Relaxed surfaces of Ti2CN (R-3m)

Miller indices refer to the conventional cell with roughly a = 3.0 Å, c = 14.8 Å. A slab's termination, or an adsorbate's site, needn't be the most stable one. Unless it was free, the lattice is the bulk crystal's, which may come from another functional.

A (10-14) slab with Cl added as an adsorbate (8 C, 1 Cl, 8 N and 16 Ti atoms), relaxed in r2SCAN with the first 16 atoms held:
33
Lattice="6.045 0 0 0 6.0581 0 0 0 21.1319" pbc="T T F"
N 1.511 1.524 6.111
N 4.534 1.524 6.111
C 1.511 4.536 6.075
C 4.534 4.536 6.075
Ti 0 0.004 6.2
Ti 3.023 0.004 6.2
Ti 0 3.035 6.233
Ti 3.023 3.035 6.233
N 0 3.031 8.206
N 3.023 3.031 8.206
C 0 6.054 8.218
C 3.023 6.054 8.218
Ti 1.511 1.494 8.277
Ti 4.534 1.494 8.277
Ti 1.511 4.564 8.278
Ti 4.534 4.564 8.278
Ti 0.015 0.027 10.374
Ti 3.008 0.027 10.374
C 1.511 1.513 10.426
C 4.534 1.513 10.418
Ti 0.017 2.991 10.373
Ti 3.005 2.991 10.373
N 1.511 4.535 10.43
N 4.534 4.533 10.412
Ti 4.534 1.496 12.447
Ti 1.511 4.543 12.42
Ti 4.534 4.53 12.388
C 3.029 3.042 12.536
C 6.038 3.042 12.536
N 3.045 6.026 12.476
N 6.023 6.026 12.476
Ti 1.511 1.517 12.681
Cl 1.511 1.277 14.972

A (10-14) slab with Cl added as an adsorbate (8 C, 1 Cl, 8 N and 16 Ti atoms), relaxed in r2SCAN with the first 16 atoms held:
33
Lattice="6.045 0 0 0 6.0581 0 0 0 21.1319" pbc="T T F"
N 1.511 1.524 6.111
N 4.534 1.524 6.111
C 1.511 4.536 6.075
C 4.534 4.536 6.075
Ti 0 0.004 6.2
Ti 3.023 0.004 6.2
Ti 0 3.035 6.233
Ti 3.023 3.035 6.233
N 0 3.031 8.206
N 3.023 3.031 8.206
C 0 6.054 8.218
C 3.023 6.054 8.218
Ti 1.511 1.494 8.277
Ti 4.534 1.494 8.277
Ti 1.511 4.564 8.278
Ti 4.534 4.564 8.278
C 1.511 1.513 10.42
C 4.534 1.514 10.403
Ti 0.021 3.023 10.378
Ti 3.001 3.023 10.378
N 1.511 4.533 10.418
N 4.534 4.533 10.429
Ti 0.016 6.051 10.373
Ti 3.006 6.051 10.373
Ti 4.534 1.501 12.422
Ti 4.534 4.536 12.414
Ti 1.511 1.487 12.451
C 3.029 3.017 12.54
C 6.038 3.017 12.54
N 3.042 6.052 12.477
N 6.026 6.052 12.477
Ti 1.511 4.517 12.707
Cl 1.511 4.783 14.978

A (10-14) slab with OH added as an adsorbate (8 C, 1 H, 8 N, 1 O and 16 Ti atoms), relaxed in r2SCAN with the first 16 atoms held:
34
Lattice="6.045 0 0 0 6.0581 0 0 0 21.1319" pbc="T T F"
N 1.511 1.524 6.111
N 4.534 1.524 6.111
C 1.511 4.536 6.075
C 4.534 4.536 6.075
Ti 0 0.004 6.2
Ti 3.023 0.004 6.2
Ti 0 3.035 6.233
Ti 3.023 3.035 6.233
N 0 3.031 8.206
N 3.023 3.031 8.206
C 0 6.054 8.218
C 3.023 6.054 8.218
Ti 1.511 1.494 8.277
Ti 4.534 1.494 8.277
Ti 1.511 4.564 8.278
Ti 4.534 4.564 8.278
C 1.511 1.513 10.417
C 4.533 1.513 10.404
Ti 0.022 3.025 10.379
Ti 2.997 3.029 10.378
N 1.512 4.535 10.397
N 4.534 4.533 10.426
Ti 0.022 6.047 10.37
Ti 3.004 6.049 10.373
Ti 1.509 1.491 12.441
Ti 4.534 1.502 12.421
Ti 4.536 4.531 12.406
C 6.032 3.011 12.546
N 6.035 6.047 12.503
N 3.04 6.053 12.492
C 3.03 3.018 12.564
Ti 1.513 4.528 12.803
O 1.493 4.699 14.635
H 1.89 4.07 15.24

A (10-14) slab with OH added as an adsorbate (8 C, 1 H, 8 N, 1 O and 16 Ti atoms), relaxed in r2SCAN with the first 16 atoms held:
34
Lattice="6.045 0 0 0 6.0581 0 0 0 21.1319" pbc="T T F"
N 1.511 1.524 6.111
N 4.534 1.524 6.111
C 1.511 4.536 6.075
C 4.534 4.536 6.075
Ti 0 0.004 6.2
Ti 3.023 0.004 6.2
Ti 0 3.035 6.233
Ti 3.023 3.035 6.233
N 0 3.031 8.206
N 3.023 3.031 8.206
C 0 6.054 8.218
C 3.023 6.054 8.218
Ti 1.511 1.494 8.277
Ti 4.534 1.494 8.277
Ti 1.511 4.564 8.278
Ti 4.534 4.564 8.278
Ti 0 0.026 10.37
Ti 3.023 0.035 10.366
C 1.513 1.51 10.449
C 4.532 1.51 10.449
Ti 0 2.987 10.382
Ti 3.023 2.974 10.367
N 1.521 4.531 10.401
N 4.524 4.531 10.401
C 0 3.126 12.443
Ti 1.506 4.535 12.369
Ti 4.539 4.535 12.369
N 0 5.948 12.38
N 3.023 6.056 12.548
Ti 1.467 1.504 12.59
Ti 4.578 1.504 12.59
C 3.023 3.01 12.599
O 0 1.41 14.239
H 0 2.238 14.733

A (10-14) slab (8 C, 8 N and 16 Ti atoms), relaxed in r2SCAN with the first 16 atoms held:
32
Lattice="6.045 0 0 0 6.0581 0 0 0 21.1319" pbc="T T F"
N 1.511 1.524 6.111
N 4.534 1.524 6.111
C 1.511 4.536 6.075
C 4.534 4.536 6.075
Ti 0 0.004 6.2
Ti 3.023 0.004 6.2
Ti 0 3.035 6.233
Ti 3.023 3.035 6.233
N 0 3.031 8.206
N 3.023 3.031 8.206
C 0 6.054 8.218
C 3.023 6.054 8.218
Ti 1.511 1.494 8.277
Ti 4.534 1.494 8.277
Ti 1.511 4.564 8.278
Ti 4.534 4.564 8.278
Ti 0 0.014 10.356
Ti 3.022 0.014 10.356
C 1.511 1.512 10.414
C 4.534 1.512 10.414
Ti 0 3.002 10.354
Ti 3.022 3.002 10.354
N 1.511 4.535 10.425
N 4.534 4.535 10.425
Ti 1.511 1.504 12.432
Ti 4.534 1.504 12.432
Ti 1.511 4.53 12.399
Ti 4.534 4.531 12.398
N 0 6.043 12.52
N 3.022 6.043 12.52
C 0 3.03 12.555
C 3.022 3.03 12.555
